Relaxed structures: P6/mmm MgB2(10-11) on R3c BiFeO3(11-20)

6 cells of MgB2(10-11) on 2 of BiFeO3(11-20), with [1-210] along [1-100]; the film is strained by +4.6% and +4.2% in the plane and −2.1% along its normal. The learned potential PET-MAD placed the film on the substrate, for up to three pairs of terminations. DFT then relaxed up to 6 Å on each side of the interface, with the rest of the substrate held and the rest of the film rigid, and the same atoms of each slab alone.

The interface (B72Bi28Fe28Mg36O84), relaxed in r2SCAN+rVV10:
248
Lattice="-5.5302 7.88 0 -5.6421 -7.88 0 0 0 44.8" pbc="T T F"
O -6.316 -1.488 6.854
O -6.26 6.392 6.854
O -7.11 2.025 7.023
O -1.523 2.025 7.023
O -4.961 -3.94 7.497
O -4.905 3.94 7.497
Bi -7.514 0.005 7.737
Bi -1.927 0.005 7.737
Bi -8.274 3.822 7.969
Bi -2.688 3.822 7.969
Fe -5.599 -5.568 8.165
Fe -5.279 -2.148 8.169
Fe -5.543 2.312 8.165
Fe -5.223 5.732 8.169
O -5.591 -7.393 8.509
O -5.535 0.487 8.509
O -9.223 -2.069 9.1
O -3.637 -2.069 9.1
O -3.841 -5.309 9.385
O -3.785 2.571 9.385
O -6.805 -4.986 9.5
O -6.749 2.894 9.5
O -6.407 -1.892 9.714
O -6.351 5.988 9.714
O -7.795 0.286 10.395
O -2.209 0.286 10.395
Fe -8.18 -1.726 10.727
Fe -2.594 -1.726 10.727
Bi -5.653 -7.815 10.836
Bi -5.597 0.065 10.836
Fe -8.106 2.179 10.793
Fe -2.52 2.179 10.793
Bi -5.664 -3.787 10.969
Bi -5.608 4.093 10.969
O -7.875 -3.574 11.295
O -7.819 4.306 11.295
O -6.357 -5.764 11.977
O -6.301 2.115 11.977
O -9.47 -1.308 12.094
O -3.884 -1.308 12.094
O -6.679 -1.29 12.321
O -1.093 -1.29 12.321
O -9.062 2.106 12.468
O -3.476 2.106 12.468
O -5.033 -3.635 13.208
O -4.977 4.245 13.208
Fe -5.309 -5.686 13.592
Bi -8.368 -3.913 13.592
Fe -5.281 -1.746 13.592
Bi -8.34 0.027 13.592
Bi -2.754 0.027 13.592
Fe -5.253 2.194 13.592
Bi -8.312 3.967 13.592
Fe -5.225 6.134 13.592
O -10.591 0.304 13.976
O -5.005 0.305 13.976
O -9.091 -1.834 14.716
O -3.504 -1.834 14.716
O -6.707 -5.229 14.863
O -6.651 2.651 14.863
O -3.914 -5.229 15.1
O -3.858 2.651 15.1
O -6.297 -1.834 15.247
O -6.242 6.046 15.247
O -7.798 0.304 15.987
O -2.212 0.305 15.987
Bi -5.575 -3.913 16.371
Fe -8.074 -1.746 16.371
Fe -2.488 -1.746 16.371
Bi -11.133 0.027 16.371
Bi -5.547 0.027 16.371
Fe -8.046 2.194 16.371
Fe -2.46 2.194 16.371
Bi -5.519 3.967 16.371
O -7.826 -3.635 16.755
O -7.77 4.245 16.755
O -6.325 -5.774 17.495
O -6.269 2.106 17.495
O -9.472 -1.29 17.642
O -3.886 -1.29 17.642
O -6.679 -1.29 17.879
O -1.093 -1.29 17.879
O -9.062 2.106 18.026
O -3.476 2.106 18.026
O -5.033 -3.635 18.766
O -4.977 4.245 18.766
Fe -5.309 -5.686 19.15
Bi -8.368 -3.913 19.15
Fe -5.281 -1.746 19.15
Bi -8.34 0.027 19.15
Bi -2.754 0.027 19.15
Fe -5.253 2.194 19.15
Bi -8.312 3.967 19.15
Fe -5.225 6.134 19.15
O -10.591 0.304 19.534
O -5.005 0.305 19.534
O -9.091 -1.834 20.274
O -3.504 -1.834 20.274
O -6.733 -5.267 20.373
O -6.613 2.633 20.404
O -3.883 -5.288 20.59
O -3.856 2.65 20.671
O -6.26 6.039 20.737
O -6.326 -1.78 20.796
O -7.804 0.296 21.614
O -2.223 0.278 21.568
Bi -5.545 -0.018 21.792
Bi -5.58 4.084 21.801
Bi -5.677 -7.81 21.922
Fe -8.125 -1.68 21.927
Fe -8.034 2.246 21.94
Fe -2.461 2.209 21.921
Bi -5.418 -4.009 21.953
Fe -2.516 -1.765 22.011
O -7.722 4.256 22.074
O -7.763 -3.66 22.252
O -6.367 -5.844 22.913
O -6.243 2.19 22.986
O -4.055 -1.551 23.054
O -3.81 -5.28 23.299
O -9.456 -1.96 23.367
O -1.011 -1.411 23.369
O -6.832 -1.425 23.572
O -3.466 2.32 23.807
O -5.699 -3.666 24.287
Bi -7.979 -3.39 24.374
Fe -5.162 -1.789 24.501
Fe -5.231 1.99 24.53
Fe -5.307 -5.618 24.644
O -10.286 0.432 24.591
Fe -5.184 6.508 24.643
Bi -7.947 0.355 24.948
O -5.178 0.184 25.076
Bi -2.555 0.627 25.124
Bi -8.26 3.473 25.065
O -6.823 -5.691 25.883
O -4.493 5.028 25.941
O -5.673 2.972 26.139
O -4.892 -2.143 26.445
O -5.958 7.154 26.462
B -5.393 4.236 26.643
Mg -5.263 -0.297 27.145
B -7.798 -0.235 27.232
B -3.989 -5.374 27.265
B -5.878 -2.825 27.269
B -1.303 -1.447 27.33
B -3.217 0.955 27.319
Mg -5.942 -6.795 27.381
Mg -7.702 -4.487 27.405
Mg -9.8 -1.533 27.458
Mg -3.339 -2.858 27.566
Mg -6.96 2.292 27.578
B -7.287 -1.864 27.771
B -9.03 0.881 27.82
B -5.313 -4.39 27.909
B -6.396 4.862 27.901
B -2.63 -0.539 27.965
B -4.352 1.719 28.081
B -8.215 -2.529 29.188
B -7.212 4.133 29.248
B -6.275 -5.108 29.258
B -3.538 -1.145 29.303
B -10.005 0.167 29.262
B -5.42 1.525 29.282
Mg -4.627 3.931 29.549
Mg -7.428 0.013 29.602
Mg -9.25 2.672 29.649
Mg -5.603 -2.602 29.659
Mg -2.637 1.308 29.657
Mg -6.452 6.585 29.674
B -5.82 -6.715 29.914
B -7.704 -4.1 29.893
B -9.543 -1.466 29.889
B -3.049 -2.766 29.984
B -4.88 -0.184 29.953
B -6.74 2.491 29.967
B -3.952 -3.413 31.348
B -5.809 -0.775 31.326
B -1.112 0.494 31.344
B -7.639 1.841 31.335
B -2.979 3.134 31.323
B -4.814 5.756 31.334
Mg -6.044 -4.888 31.669
Mg -7.902 -2.271 31.654
Mg -3.234 -0.95 31.681
Mg -9.717 0.369 31.673
Mg -5.067 1.682 31.673
Mg -6.921 4.3 31.671
B -5.327 -2.42 32.029
B -7.17 0.206 32.029
B -2.506 1.52 32.029
B -9.014 2.833 32.029
B -4.349 4.146 32.029
B -6.193 6.773 32.029
B -4.397 -5.686 33.401
B -6.24 -3.06 33.401
B -1.576 -1.747 33.401
B -8.084 -0.433 33.401
B -3.419 0.88 33.401
B -5.263 3.507 33.401
Mg -3.667 -3.216 33.734
Mg -5.51 -0.589 33.734
Mg -0.846 0.724 33.734
Mg -7.354 2.037 33.734
Mg -2.689 3.35 33.734
Mg -4.533 5.977 33.734
B -5.774 -4.693 34.093
B -7.617 -2.067 34.093
B -2.953 -0.753 34.093
B -9.46 0.56 34.093
B -4.796 1.873 34.093
B -6.639 4.5 34.093
B -6.679 -5.329 35.49
B -8.522 -2.702 35.49
B -3.858 -1.389 35.49
B -10.366 -0.075 35.49
B -5.701 1.238 35.49
B -7.545 3.865 35.49
Mg -4.107 -5.486 35.727
Mg -5.95 -2.86 35.727
Mg -1.286 -1.546 35.727
Mg -7.794 -0.233 35.727
Mg -3.129 1.08 35.727
Mg -4.973 3.707 35.727
B -6.155 -6.919 36.171
B -7.998 -4.292 36.171
B -3.334 -2.979 36.171
B -9.841 -1.666 36.171
B -5.177 -0.352 36.171
B -7.02 2.274 36.171
B -4.262 -3.632 37.745
B -6.106 -1.005 37.745
B -1.441 0.308 37.745
B -7.949 1.621 37.745
B -3.285 2.935 37.745
B -5.128 5.561 37.745
Mg -6.314 -5.074 37.895
Mg -8.158 -2.447 37.895
Mg -3.494 -1.134 37.895
Mg -10.001 0.179 37.895
Mg -5.337 1.493 37.895
Mg -7.18 4.119 37.895
B -5.506 -2.545 38.042
B -7.349 0.082 38.042
B -2.685 1.395 38.042
B -9.192 2.708 38.042
B -4.528 4.021 38.042
B -6.371 6.648 38.042
